Relaxed structures from a DFT study of C on O's site in a stack of monoclinic HfO2(010) between Mo(110) electrodes with 5.6 more O per nm²

They can include metastable forms and reference structures, such as a clean host or a free molecule. Learned potentials proposed many of the starting structures, and made any amorphous part.

A periodic cell (CHf56Mo75O123), relaxed in HSE06:
255
Lattice="10.59 0 0 -1.6816 10.0883 0 -0.1836 -0.7258 30.254" pbc="T T T"
Mo 7.873 5.647 0.034
Mo 7.606 0.5 0.119
Mo 4.991 2.496 0.083
Mo 7.649 3.087 0.114
Mo -0.048 6.479 0.105
Mo 8.13 8.32 0.069
Mo 0.23 9.117 0.139
Mo -0.157 3.823 0.162
Mo 3.774 3.435 2.146
Mo 4.018 6.115 2.136
Mo 4.238 8.791 2.131
Mo 7.016 9.495 2.147
Mo 0.798 0.039 2.155
Mo 3.508 0.722 2.19
Mo 6.196 1.386 2.164
Mo 1.036 2.714 2.19
Mo 9.156 4.772 2.247
Mo 1.32 5.45 2.24
Mo 6.677 6.784 2.231
Mo -1.151 7.411 2.224
Mo 1.55 8.094 2.221
Mo 8.982 2.085 2.254
Mo 6.478 4.097 2.26
Mo 7.434 0.402 4.399
Mo 10.13 1.07 4.398
Mo 2.276 1.742 4.4
Mo 4.976 2.42 4.376
Mo 7.685 3.103 4.386
Mo -0.174 3.756 4.427
Mo 2.533 4.453 4.386
Mo 5.21 5.097 4.406
Mo 7.954 5.774 4.427
Mo 0.07 6.44 4.438
Mo 2.805 7.149 4.41
Mo 5.507 7.792 4.371
Mo 8.227 8.479 4.425
Mo 0.325 9.126 4.413
Mo 3.049 9.805 4.362
Mo 6.216 1.376 6.51
Mo 1.091 2.767 6.542
Mo 3.523 0.758 6.578
Mo 8.951 2.07 6.602
Mo 6.434 4.088 6.571
Mo 9.194 4.783 6.625
Mo 1.304 5.45 6.622
Mo 3.992 6.117 6.631
Mo 6.7 6.772 6.574
Mo 1.564 8.159 6.632
Mo 4.269 8.829 6.633
Mo 6.981 9.44 6.61
Mo 0.803 0.037 6.651
Mo 3.759 3.434 6.651
Mo -1.168 7.429 6.659
Mo 10.216 1.301 8.659
Mo 5.062 2.292 8.702
Mo 7.607 2.928 8.691
Mo 7.885 5.653 8.72
Mo 0.293 9.2 8.69
Mo 3.205 9.777 8.725
Mo 7.503 0.444 8.803
Mo 2.288 1.727 8.769
Mo -0.155 3.909 8.835
Mo 2.427 4.337 8.807
Mo 5.309 5.162 8.834
Mo 2.677 7.189 8.836
Mo 5.527 7.696 8.812
Mo 0.097 6.562 8.926
Mo 8.01 8.42 8.882
O 9.349 0.072 9.942
O 3.582 5.521 10.044
O -0.87 8.145 10.12
O 9.419 5.446 10.151
O 3.97 8.195 10.215
O -0.236 2.526 10.483
O 2.407 2.933 10.487
O 6.549 5.249 10.543
O 6.779 7.845 10.547
O 2.158 0.267 10.552
O 5.008 2.776 10.636
O 1.383 7.109 10.596
O 7.772 2.961 10.662
O 7.062 0.387 10.874
Hf 8.813 1.43 11.521
Hf 3.638 1.491 11.504
Hf 8.025 6.402 11.563
Hf 2.867 6.406 11.757
Hf 0.954 3.426 11.945
Hf 0.296 8.695 11.875
Hf 6.327 3.61 11.979
Hf 5.5 8.794 11.957
O 2.057 9.717 12.45
O 2.577 4.671 12.601
O 7.943 4.788 12.726
O 7.189 9.782 12.657
O -1.184 7.376 12.803
O 4.136 7.415 12.927
O -0.414 2.242 13.008
O 2.24 2.182 12.977
O 4.892 2.298 13.073
O 7.55 2.284 13.121
O 6.762 7.317 13.083
O 1.483 7.355 13.126
O 0.048 4.743 13.265
O 5.292 4.829 13.28
O -0.652 9.758 13.352
O 6.29 -0.3 13.518
Hf 3.683 3.685 14.131
Hf 8.985 3.67 14.142
Hf 8.183 8.7 14.086
Hf 2.874 8.773 14.156
Hf 0.168 6.421 14.541
Hf 0.977 1.355 14.576
Hf 6.27 1.43 14.603
Hf 5.472 6.458 14.556
O 3.694 5.463 15.113
O 9.856 0.32 15.2
O 4.497 0.397 15.194
O 9.03 5.407 15.205
O 2.43 2.721 15.474
O -0.259 2.779 15.625
O 7.69 2.804 15.603
O -1.039 7.824 15.603
O 4.235 7.842 15.641
O 6.894 7.841 15.586
O 1.587 7.861 15.602
O 5.04 2.845 15.677
O 1.112 5.383 15.94
O 6.348 5.398 16.011
O 1.879 0.351 16.066
O 7.158 0.363 16.081
Hf 3.615 1.444 16.74
Hf 8.918 1.401 16.728
Hf 2.793 6.448 16.708
Hf 8.101 6.458 16.721
Hf 1.047 3.665 17.169
Hf 6.339 3.68 17.188
Hf 0.223 8.714 17.167
Hf 5.516 8.715 17.166
O 2.963 4.638 17.61
O 8.932 -0.359 17.79
O 3.649 -0.309 17.796
O 8.043 4.735 17.786
O -0.391 2.133 18.161
O 4.917 2.298 18.202
O 7.549 2.271 18.243
O 4.085 7.339 18.182
O -1.219 7.368 18.163
O 2.299 2.25 18.25
O 6.726 7.313 18.274
O 1.463 7.365 18.26
O 1.013 -0.328 18.693
O 6.295 -0.334 18.681
O 5.443 4.72 18.702
C 0.319 4.632 18.766
Hf 3.638 3.72 19.285
Hf 9.093 3.766 19.274
Hf 2.853 8.733 19.31
Hf 8.168 8.732 19.328
Hf 6.282 1.441 19.738
Hf 0.946 1.468 19.716
Hf 0.149 6.407 19.726
Hf 5.422 6.469 19.747
O 4.532 0.383 20.411
O 9.812 0.38 20.406
O 3.616 5.461 20.361
O 8.909 5.485 20.387
O 2.386 2.824 20.808
O 7.668 2.796 20.815
O 1.584 7.897 20.819
O 6.831 7.87 20.794
O -0.273 2.779 20.945
O 5.025 2.823 20.867
O 4.206 7.847 20.905
O -1.141 7.911 20.936
O 1.877 0.403 21.272
O 7.171 0.371 21.267
O 6.288 5.454 21.297
O 0.991 5.499 21.412
Hf 3.615 1.427 21.882
Hf 8.908 1.437 21.895
Hf 2.763 6.486 21.925
Hf 8.066 6.498 21.903
Hf 1.044 3.684 22.33
Hf 6.344 3.683 22.297
Hf 0.206 8.733 22.312
Hf 5.486 8.733 22.341
O 8.91 -0.298 23.042
O 2.815 4.728 23
O 8.092 4.736 22.978
O 3.62 -0.277 23.058
O -0.378 2.271 23.44
O 4.906 2.293 23.391
O -1.231 7.345 23.445
O 2.265 2.308 23.515
O 7.555 2.304 23.464
O 1.417 7.374 23.487
O 4.043 7.356 23.466
O 6.696 7.353 23.474
O 1.004 -0.315 23.891
O 6.24 -0.307 23.865
O 0.163 4.704 23.895
O 5.438 4.716 23.877
Hf 3.685 3.685 24.477
Hf 8.974 3.699 24.465
Hf 2.836 8.784 24.525
Hf 8.158 8.765 24.476
Hf 6.25 1.452 24.913
Hf 0.139 6.44 24.912
Hf 5.425 6.45 24.931
Hf 0.992 1.408 24.974
O 8.979 5.43 25.603
O 9.933 0.318 25.73
O 3.698 5.362 25.66
O 4.59 0.367 25.776
O 7.665 2.871 25.937
O 6.917 7.873 25.95
O -0.292 2.81 26.046
O 2.357 2.871 26.048
O 1.593 7.804 25.974
O 5.059 2.82 26.054
O -1.039 7.837 26.17
O 4.244 7.759 26.246
O 7.271 0.358 26.323
O 2.081 0.36 26.519
O 0.996 5.431 26.508
O 6.373 5.488 26.463
Hf 8.872 1.516 27.072
Hf 2.774 6.37 27.139
Hf 8.119 6.49 27.128
Hf 3.669 1.663 27.168
Hf 0.299 8.657 27.433
Hf 5.671 8.763 27.387
Hf 6.405 3.736 27.521
Hf 0.887 3.606 27.577
O 8.05 4.845 28.277
O 8.683 -0.088 28.446
O 7.413 2.223 28.381
O 6.798 7.399 28.536
O 1.973 7.794 28.525
O -0.434 2.193 28.55
O 2.171 2.35 28.577
O 4.737 3.051 28.562
O 2.177 4.926 28.567
O -0.886 7.214 28.787
O 3.926 0.498 28.919
O 4.226 6.055 28.902
O 1.146 -0.282 28.98
O 4.521 8.783 29.095
Mo 9.941 0.402 30.081
Mo 2.167 1.008 30.22
Mo 2.167 3.672 30.239
Mo 5.024 4.49 30.21
Mo 2.492 6.345 30.175
Mo 5.42 7.074 30.198
Mo 2.693 9.005 30.226
